Relaxed structures: Cmcm LaRh(010) on F-43m CdS(110)

3 cells of LaRh(010) on 2 of CdS(110), with [001] along [1-10]; the film is strained by +1.1% and −1.5% in the plane and +0.3% along its normal. The learned potential PET-MAD placed the film on the substrate, for up to three pairs of terminations. DFT then relaxed up to 6 Å on each side of the interface, with the rest of the substrate held and the rest of the film rigid, and the same atoms of each slab alone.

The interface (22 Cd, 12 La, 12 Rh and 22 S atoms), relaxed in r2SCAN+rVV10:
68
Lattice="4.1451 0 0 0 11.7241 0 0 0 46.08" pbc="T T F"
S 2.08 1.59 7.076
S 2.08 7.452 7.076
Cd 0.007 0.443 7.725
Cd 0.007 6.305 7.725
Cd 2.078 2.964 9.173
Cd 2.078 8.827 9.173
S 0.005 4.418 9.342
S 0.005 10.28 9.342
S 2.076 1.511 11.314
S 2.076 7.373 11.314
Cd 0.003 0.048 11.408
Cd 0.003 5.91 11.408
Cd 2.072 2.931 13.418
S 0 4.396 13.418
Cd 2.072 8.793 13.418
S 0 10.258 13.418
Cd 0 0 15.491
S 2.072 1.466 15.491
Cd 0 5.862 15.491
S 2.072 7.327 15.491
Cd 2.072 2.931 17.563
S 0 4.396 17.563
Cd 2.072 8.793 17.563
S 0 10.258 17.563
Cd 0 0 19.636
S 2.072 1.466 19.636
Cd 0 5.862 19.636
S 2.072 7.327 19.636
Cd 2.072 2.931 21.708
S 0 4.396 21.708
Cd 2.072 8.793 21.708
S 0 10.258 21.708
S 2.068 1.317 23.652
Cd 4.14 5.96 23.71
S 2.068 7.388 23.8
Cd 4.141 11.582 23.904
Cd 2.065 3.024 25.477
S 4.137 4.434 25.715
Cd 2.065 8.672 25.979
S 4.137 10.177 26.056
S 2.06 1.518 27.477
S 2.061 7.171 28.023
Cd 4.132 0.124 28.061
Cd 4.131 5.116 28.146
La 2.058 9.734 29.99
La 2.058 2.141 30.172
La 2.058 6.097 30.561
Rh 4.129 4.19 30.799
Rh 4.128 11.61 30.809
Rh 4.131 8.254 31.263
Rh 2.056 0.177 32.75
Rh 2.057 3.968 32.876
Rh 2.058 7.92 33.084
La 4.13 2.045 33.409
La 4.13 9.943 33.468
La 4.13 5.963 33.592
La 2.058 0.114 36.059
La 2.058 4.022 36.059
La 2.058 7.93 36.059
Rh 4.131 2.069 36.578
Rh 4.131 5.977 36.578
Rh 4.131 9.885 36.578
Rh 2.052 2.048 38.577
Rh 2.052 5.956 38.577
Rh 2.052 9.864 38.577
La 4.134 0.1 39.152
La 4.134 4.008 39.152
La 4.134 7.916 39.152

The strained slab of Cmcm LaRh(010) alone (12 La and 12 Rh atoms), relaxed in r2SCAN+rVV10:
24
Lattice="4.1451 0 0 0 11.7241 0 0 0 22.4" pbc="T T F"
La 2.068 2.086 6.724
La 2.068 5.993 6.724
La 2.068 9.901 6.726
Rh 4.13 0.132 7.325
Rh 4.134 4.039 7.325
Rh 4.119 7.946 7.326
Rh 2.059 0.141 9.295
Rh 2.062 4.049 9.296
Rh 2.051 7.958 9.296
La 4.135 2.095 9.871
La 4.134 6.003 9.871
La 4.133 9.912 9.871
La 2.062 0.144 12.454
La 2.062 4.052 12.454
La 2.062 7.96 12.454
Rh 4.135 2.099 12.974
Rh 4.135 6.007 12.974
Rh 4.135 9.915 12.974
Rh 2.056 2.078 14.973
Rh 2.056 5.986 14.973
Rh 2.056 9.894 14.973
La 4.138 0.13 15.548
La 4.138 4.038 15.548
La 4.138 7.946 15.548
